Relaxed structures from a DFT study of an interstitial O2 molecule in amorphous Ga-Zn oxide (Ga:Zn = 2:1)

They can include metastable forms and reference structures, such as a clean host or a free molecule. Learned potentials proposed many of the starting structures, and made any amorphous part.

A periodic cell (Ga48O98Zn24, charge -2), relaxed in HSE06:
170
Lattice="12.6909 0 0 0 12.6909 0 0 0 12.6909" pbc="T T T"
O 11.559 0.328 0.097
Ga 10.525 1.932 0.118
O 3.897 2.399 0.112
Ga 10.368 11.483 0.077
O 3.32 6.223 0.27
O 5.363 9.255 0.31
O 8.24 9.88 0.278
O 7.281 7.449 0.4
Ga 7.698 0.653 0.466
Ga 5.562 3.039 0.453
Ga 7.406 5.64 0.545
Zn 0.983 10.415 0.56
Ga 8.952 8.222 0.664
Ga 2.269 2.703 0.84
O 1.214 4.213 0.828
O 3.617 11.998 0.925
O 8.975 1.813 1.043
O 2.587 9.166 0.958
Ga 4.106 10.262 1.158
O 12.34 8.905 1.307
O 11.711 2.458 1.461
O 11.559 5.734 1.505
Ga 0.196 7.183 1.848
O 10.072 10.773 1.76
O 1.655 1.341 1.908
Ga 12.349 4.094 1.857
Zn 5.894 8.123 1.921
O 7.19 12.264 1.87
Ga 3.26 5.717 2.014
Ga 8.146 10.675 2.096
O 6.126 3.182 2.25
O 0.501 11.553 2.205
O 7.735 5.766 2.339
O 9.677 8.082 2.323
Ga 12.543 0.656 2.393
Ga 3.009 0.19 2.451
O 3.361 3.927 2.457
O 1.817 6.727 2.621
Ga 11.101 9.248 2.643
O 4.605 6.86 2.781
Zn 9.374 1.74 2.946
Zn 2.949 8.39 2.942
O 7.114 9.289 2.866
O 4.325 9.815 2.939
O 4.5 1.121 2.95
O 10.759 0.428 3.051
Ga 7.409 4.161 3.151
O 9.114 3.578 3.336
Ga 4.597 2.913 3.373
Zn 6.274 0.363 3.521
O 12.603 4.176 3.628
Zn 9.03 6.681 3.6
O 12.011 7.571 3.611
Ga 0.914 10.859 3.946
O 2.541 11.919 3.936
O 8.638 10.961 3.992
O 1.579 9.13 4.134
O 11.559 10.345 4.112
Ga 10.284 11.751 4.146
O 0.36 1.071 4.201
O 7.884 1.284 4.169
Zn 5.245 6.124 4.439
Zn 11.745 5.731 4.522
Ga 7.722 9.464 4.599
Zn 4.087 10.884 4.591
Ga 12.558 2.724 4.708
O 6.641 4.806 4.685
O 9.941 5.53 4.852
Ga 0.536 7.925 5.02
O 5.033 2.819 5.115
O 8.454 7.882 5.073
O 5.483 12.246 5.149
Ga 9.349 3.792 5.198
O 8.003 2.178 5.3
O 10.869 2.684 5.479
O 3.532 5.374 5.468
Zn 1.592 0.376 5.593
O 0.66 6.178 5.58
O 0.817 11.216 5.843
O 1.112 3.188 5.942
O 10.416 12.282 5.936
Ga 1.875 4.878 5.976
O 5.374 7.192 6.076
O 3.688 9.786 6.144
O 6.629 9.835 6.061
Zn 4.747 1.249 6.157
Ga 6.539 3.542 6.165
Zn 11.748 10.353 6.324
Ga 10.802 1.261 6.616
O 3.064 0.671 6.699
Ga 9.194 7.98 6.745
O 12.678 8.641 6.657
Ga 5.148 8.875 6.672
O 9.759 9.72 6.69
Ga 6.308 11.579 6.659
O 8.385 4.077 6.769
Ga 4.399 5.915 7.008
Zn 2.011 10.19 7.081
O 7.921 12.293 7.079
O 12.58 1.134 7.213
O 6.266 2.034 7.346
O 10.534 6.818 7.266
O 5.631 4.667 7.512
Ga 9.486 11.364 7.474
Ga 0.87 2.874 7.846
O 1.986 4.485 7.803
Zn 9.098 5.441 7.843
Ga 7.81 1.291 7.945
O 9.681 1.438 8.065
O 8.106 7.254 8.127
Ga 11.974 7.67 8.082
O 11.456 11.249 8.142
O 5.179 11.597 8.059
O 3.342 6.757 8.248
O 5.313 8.637 8.534
Ga 0.037 12.536 8.524
Zn 3.066 0.484 8.586
O 11.959 3.438 8.604
O 1.984 9.162 8.717
O 1.634 11.722 8.822
O 1.885 1.958 9.049
Ga 1.976 5.818 9.042
O 0.262 6.456 9.045
Ga 6.646 7.54 9.215
Ga 5.943 4.328 9.302
Ga 3.577 8.443 9.295
O 9.078 11.011 9.276
Zn 10.91 2.079 9.503
Zn 11.691 5.043 9.56
O 11.1 8.416 9.583
O 7.308 0.727 9.65
O 7.533 3.566 9.77
O 9.723 5.458 9.752
Zn 10.833 10.35 9.773
Ga 5.008 11.348 9.83
O 5.858 6.064 9.989
O 12.037 0.58 10.063
O 4.723 3.259 10.146
Zn 9.412 7.518 10.071
Ga 1.879 10.444 10.221
O 4.218 0.31 10.301
Zn 5.792 1.657 10.421
Zn 2.797 2.966 10.385
O 3.741 10.156 10.37
Ga 8.021 11.933 10.39
O 7.613 8.358 10.547
O 2.084 4.83 10.624
Ga 8.915 4.073 10.768
O 3.394 7.44 10.805
O 6.495 10.981 10.892
O 10.098 2.679 11.175
O 1.146 9.208 11.422
O 11.898 4.927 11.529
Zn 4.609 5.984 11.535
Ga 0.356 0.514 11.572
O 11.215 10.396 11.635
Zn 12 8.564 11.714
O 1.495 11.766 11.707
O 1.624 1.833 11.874
Ga 6.805 9.388 11.875
Zn 3.209 0.37 11.991
Ga 0.981 5.25 12
O 8.852 12.366 12.015
O 10.205 7.518 12.13
O 6.458 1.659 12.318
Ga 2.378 7.899 12.267
O 8.97 4.958 12.439
O 5.954 4.762 12.593
Ga 10.662 5.775 12.563
O 0.731 6.966 12.611
